Relaxed structures from a DFT study of SiH2N(C(CH3)(NCH(CH3)2))(CH(CH3)2) adsorbed on Cu(111)

They can include metastable forms and reference structures, such as a clean host or a free molecule. Learned potentials proposed many of the starting structures, and made any amorphous part.

A slab (C8Cu100H19N2Si), relaxed in rev-vdW-DF2 with the first 50 atoms held:
130
Lattice="12.7551 0 0 -6.3776 11.0463 0 0 0 25" pbc="T T F"
Cu 1.275 0.736 6
Cu 3.826 0.736 6
Cu 6.378 0.736 6
Cu 8.929 0.736 6
Cu 11.48 0.736 6
Cu 0 2.946 6
Cu 2.551 2.946 6
Cu 5.102 2.946 6
Cu 7.653 2.946 6
Cu 10.204 2.946 6
Cu -1.276 5.155 6
Cu 1.275 5.155 6
Cu 3.826 5.155 6
Cu 6.378 5.155 6
Cu 8.929 5.155 6
Cu -2.551 7.364 6
Cu 0 7.364 6
Cu 2.551 7.364 6
Cu 5.102 7.364 6
Cu 7.653 7.364 6
Cu -3.827 9.573 6
Cu -1.276 9.573 6
Cu 1.275 9.573 6
Cu 3.826 9.573 6
Cu 6.378 9.573 6
Cu 0 0 8.083
Cu 2.551 0 8.083
Cu 5.102 0 8.083
Cu 7.653 0 8.083
Cu 10.204 0 8.083
Cu -1.276 2.209 8.083
Cu 1.276 2.209 8.083
Cu 3.826 2.209 8.083
Cu 6.378 2.209 8.083
Cu 8.929 2.209 8.083
Cu -2.551 4.418 8.083
Cu 0 4.418 8.083
Cu 2.551 4.418 8.083
Cu 5.102 4.418 8.083
Cu 7.653 4.418 8.083
Cu -3.827 6.628 8.083
Cu -1.276 6.628 8.083
Cu 1.275 6.628 8.083
Cu 3.826 6.628 8.083
Cu 6.378 6.628 8.083
Cu -5.102 8.837 8.083
Cu -2.551 8.837 8.083
Cu 0 8.837 8.083
Cu 2.551 8.837 8.083
Cu 5.102 8.837 8.083
Cu -0.002 1.475 10.145
Cu 2.549 1.476 10.139
Cu 5.094 1.479 10.145
Cu 7.647 1.474 10.149
Cu 1.268 3.685 10.137
Cu 6.376 3.685 10.141
Cu -0.004 5.897 10.145
Cu 7.648 5.892 10.141
Cu -3.83 8.106 10.144
Cu -1.284 8.107 10.147
Cu 1.274 8.099 10.147
Cu 3.82 8.104 10.12
Cu 6.363 8.099 10.146
Cu -5.104 10.311 10.143
Cu -2.556 10.312 10.147
Cu -0.008 10.313 10.147
Cu 10.2 1.475 10.152
Cu -1.281 3.685 10.151
Cu 3.824 3.718 10.198
Cu 8.926 3.682 10.151
Cu -2.555 5.896 10.151
Cu 2.572 5.883 10.203
Cu 5.074 5.886 10.201
Cu 2.552 10.304 10.162
Cu 5.091 10.307 10.161
Cu 1.265 0.737 12.213
Cu 3.816 0.738 12.202
Cu 6.368 0.742 12.214
Cu 8.92 0.742 12.211
Cu 11.473 0.744 12.209
Cu -0.018 2.945 12.211
Cu 2.52 2.933 12.166
Cu 5.116 2.944 12.189
Cu 7.655 2.947 12.217
Cu 10.197 2.95 12.218
Cu -1.29 5.16 12.217
Cu 1.242 5.156 12.188
Cu 6.394 5.152 12.195
Cu 8.927 5.158 12.212
Cu -2.564 7.37 12.215
Cu -0.023 7.371 12.203
Cu 2.527 7.389 12.209
Cu 5.082 7.401 12.208
Cu 7.644 7.371 12.185
Cu -3.832 9.579 12.216
Cu -1.291 9.58 12.219
Cu 1.244 9.592 12.209
Cu 6.392 9.588 12.206
Cu 3.818 9.578 12.261
Cu 3.84 5.176 12.528
H 2.707 3.431 14.145
Si 3.719 7.946 14.228
N 3.928 5.006 14.617
H 7.546 6.327 14.716
H 6.295 8.532 14.81
H 3.947 9.328 14.784
H 4.989 2.515 14.903
H 2.44 7.477 14.862
C 3.218 3.785 15.072
N 4.971 7.003 15.136
H 3.501 1.668 15.362
C 4.701 5.697 15.432
C 4.076 2.595 15.517
H 1.423 4.89 15.583
C 7.468 6.966 15.611
H 8.316 7.667 15.585
C 6.165 7.766 15.601
C 2.072 4.121 16.028
H 1.466 3.221 16.209
H 6.044 4.382 16.496
H 7.587 6.335 16.501
H 4.368 2.633 16.575
C 5.261 5.123 16.714
C 5.924 8.524 16.91
H 4.999 9.114 16.858
H 2.426 4.494 17.002
H 6.761 9.217 17.087
H 4.469 4.615 17.274
H 5.675 5.901 17.356
H 5.858 7.853 17.778

A slab (C8Cu100H19N2Si), relaxed in rev-vdW-DF2 with the first 50 atoms held:
130
Lattice="12.7551 0 0 -6.3776 11.0463 0 0 0 25" pbc="T T F"
Cu 1.275 0.736 6
Cu 3.826 0.736 6
Cu 6.378 0.736 6
Cu 8.929 0.736 6
Cu 11.48 0.736 6
Cu 0 2.946 6
Cu 2.551 2.946 6
Cu 5.102 2.946 6
Cu 7.653 2.946 6
Cu 10.204 2.946 6
Cu -1.276 5.155 6
Cu 1.275 5.155 6
Cu 3.826 5.155 6
Cu 6.378 5.155 6
Cu 8.929 5.155 6
Cu -2.551 7.364 6
Cu 0 7.364 6
Cu 2.551 7.364 6
Cu 5.102 7.364 6
Cu 7.653 7.364 6
Cu -3.827 9.573 6
Cu -1.276 9.573 6
Cu 1.275 9.573 6
Cu 3.826 9.573 6
Cu 6.378 9.573 6
Cu 0 0 8.083
Cu 2.551 0 8.083
Cu 5.102 0 8.083
Cu 7.653 0 8.083
Cu 10.204 0 8.083
Cu -1.276 2.209 8.083
Cu 1.276 2.209 8.083
Cu 3.826 2.209 8.083
Cu 6.378 2.209 8.083
Cu 8.929 2.209 8.083
Cu -2.551 4.418 8.083
Cu 0 4.418 8.083
Cu 2.551 4.418 8.083
Cu 5.102 4.418 8.083
Cu 7.653 4.418 8.083
Cu -3.827 6.628 8.083
Cu -1.276 6.628 8.083
Cu 1.275 6.628 8.083
Cu 3.826 6.628 8.083
Cu 6.378 6.628 8.083
Cu -5.102 8.837 8.083
Cu -2.551 8.837 8.083
Cu 0 8.837 8.083
Cu 2.551 8.837 8.083
Cu 5.102 8.837 8.083
Cu -0.007 1.473 10.137
Cu 5.095 1.472 10.121
Cu 10.198 1.477 10.147
Cu -1.28 3.688 10.14
Cu 6.363 3.679 10.146
Cu 8.923 3.687 10.144
Cu -2.557 5.895 10.147
Cu -0.004 5.89 10.145
Cu 2.545 5.898 10.141
Cu 5.095 5.893 10.139
Cu 7.653 5.896 10.142
Cu -3.83 8.099 10.144
Cu -1.281 8.101 10.146
Cu 1.268 8.105 10.149
Cu 6.374 8.102 10.149
Cu -5.105 10.311 10.143
Cu -2.56 10.319 10.149
Cu 2.55 1.504 10.205
Cu 7.639 1.475 10.161
Cu 1.301 3.67 10.201
Cu 3.801 3.668 10.202
Cu 3.82 8.106 10.15
Cu -0.008 10.322 10.162
Cu 2.547 10.312 10.152
Cu 5.096 10.31 10.151
Cu 1.247 0.72 12.184
Cu 3.824 0.722 12.216
Cu 8.92 0.743 12.213
Cu 11.46 0.733 12.212
Cu -0.039 2.94 12.166
Cu 5.109 2.931 12.211
Cu 7.663 2.966 12.209
Cu 10.187 2.954 12.214
Cu -1.288 5.162 12.203
Cu 1.269 5.186 12.193
Cu 3.82 5.188 12.189
Cu 6.368 5.162 12.178
Cu 8.92 5.164 12.217
Cu -2.564 7.365 12.216
Cu -0.011 7.37 12.214
Cu 2.543 7.381 12.218
Cu 5.094 7.377 12.207
Cu 7.642 7.366 12.21
Cu -3.844 9.566 12.198
Cu -1.282 9.555 12.207
Cu 1.265 9.581 12.215
Cu 3.814 9.58 12.221
Cu 6.364 9.572 12.216
Cu 6.363 0.75 12.258
Cu 2.559 2.96 12.529
H 0.474 2.772 14.147
Si 4.932 1.492 14.235
N 2.44 3.1 14.615
H 5.317 5.631 14.691
H 3.865 0.609 14.821
H 6.22 1.015 14.846
H 6.669 3.487 14.803
H 0.727 5.2 14.926
C 1.03 3.042 15.075
N 4.694 3.049 15.131
C 3.418 3.436 15.432
H -0.705 4.274 15.409
C 0.386 4.353 15.542
H 1.158 0.93 15.55
C 5.933 3.741 15.592
C 5.842 5.268 15.591
H 6.859 5.687 15.568
C 0.791 1.858 16.014
H -0.288 1.746 16.2
H 2.892 5.225 16.522
H 5.335 5.675 16.477
H 0.577 4.587 16.597
C 3.184 4.184 16.725
H 6.565 2.09 16.871
C 6.491 3.185 16.906
H 1.293 1.977 16.986
H 7.502 3.589 17.069
H 2.369 3.715 17.287
H 4.07 4.181 17.36
H 5.878 3.463 17.776

A slab (C8Cu100H19N2Si), relaxed in rev-vdW-DF2 with the first 50 atoms held:
130
Lattice="12.7551 0 0 -6.3776 11.0463 0 0 0 25" pbc="T T F"
Cu 1.275 0.736 6
Cu 3.826 0.736 6
Cu 6.378 0.736 6
Cu 8.929 0.736 6
Cu 11.48 0.736 6
Cu 0 2.946 6
Cu 2.551 2.946 6
Cu 5.102 2.946 6
Cu 7.653 2.946 6
Cu 10.204 2.946 6
Cu -1.276 5.155 6
Cu 1.275 5.155 6
Cu 3.826 5.155 6
Cu 6.378 5.155 6
Cu 8.929 5.155 6
Cu -2.551 7.364 6
Cu 0 7.364 6
Cu 2.551 7.364 6
Cu 5.102 7.364 6
Cu 7.653 7.364 6
Cu -3.827 9.573 6
Cu -1.276 9.573 6
Cu 1.275 9.573 6
Cu 3.826 9.573 6
Cu 6.378 9.573 6
Cu 0 0 8.083
Cu 2.551 0 8.083
Cu 5.102 0 8.083
Cu 7.653 0 8.083
Cu 10.204 0 8.083
Cu -1.276 2.209 8.083
Cu 1.276 2.209 8.083
Cu 3.826 2.209 8.083
Cu 6.378 2.209 8.083
Cu 8.929 2.209 8.083
Cu -2.551 4.418 8.083
Cu 0 4.418 8.083
Cu 2.551 4.418 8.083
Cu 5.102 4.418 8.083
Cu 7.653 4.418 8.083
Cu -3.827 6.628 8.083
Cu -1.276 6.628 8.083
Cu 1.275 6.628 8.083
Cu 3.826 6.628 8.083
Cu 6.378 6.628 8.083
Cu -5.102 8.837 8.083
Cu -2.551 8.837 8.083
Cu 0 8.837 8.083
Cu 2.551 8.837 8.083
Cu 5.102 8.837 8.083
Cu 5.086 1.482 10.133
Cu -1.285 3.689 10.136
Cu 1.263 3.688 10.137
Cu 3.821 3.686 10.136
Cu 6.378 3.688 10.143
Cu 8.931 3.681 10.143
Cu -0.007 5.901 10.142
Cu 2.548 5.892 10.143
Cu 5.101 5.89 10.141
Cu 7.646 5.895 10.147
Cu -3.837 8.108 10.148
Cu -1.283 8.102 10.149
Cu 1.271 8.101 10.143
Cu 3.822 8.092 10.127
Cu 6.372 8.106 10.137
Cu -2.56 10.312 10.143
Cu -0.008 10.315 10.146
Cu -0.003 1.466 10.23
Cu 2.509 1.467 10.189
Cu 7.659 1.478 10.162
Cu 10.21 1.461 10.184
Cu -2.559 5.892 10.155
Cu -5.108 10.35 10.197
Cu 2.537 10.33 10.16
Cu 5.097 10.329 10.167
Cu 3.812 0.742 12.176
Cu 6.329 0.743 12.191
Cu -0.003 3.013 12.197
Cu 2.544 2.984 12.167
Cu 5.095 2.962 12.193
Cu 7.631 2.981 12.207
Cu 10.221 3.005 12.208
Cu -1.283 5.196 12.213
Cu 1.266 5.185 12.203
Cu 3.821 5.172 12.203
Cu 6.365 5.167 12.219
Cu 8.914 5.178 12.214
Cu -2.566 7.379 12.216
Cu -0.017 7.375 12.215
Cu 2.533 7.36 12.211
Cu 5.089 7.356 12.199
Cu 7.645 7.365 12.209
Cu 3.794 9.523 12.151
Cu 6.382 9.544 12.178
Cu -3.835 9.578 12.209
Cu -1.295 9.574 12.207
Cu 1.235 9.553 12.202
Cu 8.852 0.71 12.272
Cu 11.502 0.692 12.306
Cu 1.266 0.773 12.555
H 8.868 0.675 14.047
Si 9.995 1.781 14.105
H 3.719 0.634 14.379
H 3.011 3.079 14.354
H 4.031 9.899 14.367
H 6.52 9.46 14.535
N 11.397 0.675 14.553
N 0.952 1.14 14.682
C -0.224 1.237 15.214
C 4.637 10.375 15.167
H 9.562 2.513 15.347
C 2.546 2.953 15.35
C 3.245 0.521 15.371
H 1.712 3.666 15.418
C 5.853 9.495 15.414
H -3.474 10.526 15.461
C 2.099 1.509 15.557
H 5.518 8.466 15.616
H 4.022 0.708 16.128
H 3.308 3.223 16.096
H 9.273 0.08 16.273
H 6.445 9.837 16.278
C 3.757 10.459 16.416
H 1.772 1.403 16.604
C -0.485 1.87 16.565
H 3.365 9.453 16.631
H 11.204 2.088 16.684
H 0.08 2.803 16.692
H 4.318 10.792 17.301
H -0.189 1.189 17.381

A slab (C8Cu100H19N2Si), relaxed in rev-vdW-DF2 with the first 50 atoms held:
130
Lattice="12.7551 0 0 -6.3776 11.0463 0 0 0 25" pbc="T T F"
Cu 1.275 0.736 6
Cu 3.826 0.736 6
Cu 6.378 0.736 6
Cu 8.929 0.736 6
Cu 11.48 0.736 6
Cu 0 2.946 6
Cu 2.551 2.946 6
Cu 5.102 2.946 6
Cu 7.653 2.946 6
Cu 10.204 2.946 6
Cu -1.276 5.155 6
Cu 1.275 5.155 6
Cu 3.826 5.155 6
Cu 6.378 5.155 6
Cu 8.929 5.155 6
Cu -2.551 7.364 6
Cu 0 7.364 6
Cu 2.551 7.364 6
Cu 5.102 7.364 6
Cu 7.653 7.364 6
Cu -3.827 9.573 6
Cu -1.276 9.573 6
Cu 1.275 9.573 6
Cu 3.826 9.573 6
Cu 6.378 9.573 6
Cu 0 0 8.083
Cu 2.551 0 8.083
Cu 5.102 0 8.083
Cu 7.653 0 8.083
Cu 10.204 0 8.083
Cu -1.276 2.209 8.083
Cu 1.276 2.209 8.083
Cu 3.826 2.209 8.083
Cu 6.378 2.209 8.083
Cu 8.929 2.209 8.083
Cu -2.551 4.418 8.083
Cu 0 4.418 8.083
Cu 2.551 4.418 8.083
Cu 5.102 4.418 8.083
Cu 7.653 4.418 8.083
Cu -3.827 6.628 8.083
Cu -1.276 6.628 8.083
Cu 1.275 6.628 8.083
Cu 3.826 6.628 8.083
Cu 6.378 6.628 8.083
Cu -5.102 8.837 8.083
Cu -2.551 8.837 8.083
Cu 0 8.837 8.083
Cu 2.551 8.837 8.083
Cu 5.102 8.837 8.083
Cu 2.544 1.486 10.146
Cu 5.093 1.485 10.14
Cu 1.26 3.686 10.149
Cu 3.819 3.691 10.148
Cu 6.372 3.685 10.141
Cu -2.555 5.898 10.14
Cu -0.004 5.887 10.147
Cu 2.548 5.891 10.144
Cu 5.093 5.894 10.146
Cu 7.64 5.895 10.135
Cu -1.279 8.104 10.149
Cu 1.273 8.098 10.134
Cu 3.82 8.101 10.137
Cu 6.37 8.098 10.14
Cu -0.008 10.318 10.138
Cu -0.011 1.474 10.151
Cu 7.675 1.465 10.187
Cu 10.195 1.466 10.239
Cu -1.3 3.673 10.161
Cu 8.94 3.669 10.169
Cu -3.832 8.107 10.152
Cu -5.108 10.316 10.153
Cu -2.559 10.317 10.15
Cu 2.549 10.344 10.188
Cu 5.104 10.323 10.159
Cu 1.31 0.744 12.202
Cu 3.82 0.747 12.219
Cu 6.332 0.747 12.182
Cu 0.015 3.005 12.211
Cu 2.553 2.963 12.213
Cu 5.083 2.961 12.214
Cu 7.608 2.976 12.192
Cu -1.282 5.196 12.197
Cu 1.275 5.185 12.212
Cu 3.815 5.167 12.218
Cu 6.357 5.169 12.207
Cu 8.907 5.19 12.167
Cu -2.56 7.38 12.216
Cu -0.013 7.373 12.215
Cu 2.54 7.368 12.203
Cu 5.092 7.36 12.212
Cu 7.648 7.363 12.214
Cu 3.82 9.543 12.179
Cu 6.4 9.533 12.202
Cu -3.827 9.578 12.223
Cu -1.294 9.578 12.212
Cu 1.238 9.551 12.157
Cu 11.519 0.654 12.26
Cu 10.159 2.974 12.312
Cu 8.893 0.762 12.427
H 11.572 0.593 14.031
Si -0.855 2.133 14.12
H 1.369 10.168 14.136
H -2.296 4.708 14.377
N 8.868 0.795 14.5
N 10.234 2.687 14.661
H 8.018 4.16 14.663
H 3.541 9.409 15.02
C 1.769 10.661 15.051
C 10.12 4.079 15.229
H 6.296 0.718 15.286
C 9.483 1.643 15.262
H 0.019 2.119 15.343
C 8.669 4.467 15.499
H 8.597 5.561 15.588
C 2.682 9.61 15.682
H 2.121 8.668 15.784
C 0.518 11.031 15.848
H -0.098 10.129 15.98
H -0.653 4.206 16.157
H 8.269 4.031 16.426
C -1.703 4.432 16.392
H -1.773 5.516 16.567
H 3.068 9.884 16.673
H 7.106 0.4 16.843
C 9.58 1.551 16.764
H 10.644 1.457 17.037
H 9.037 0.703 17.179
H 9.205 2.464 17.24
H -1.965 3.925 17.331
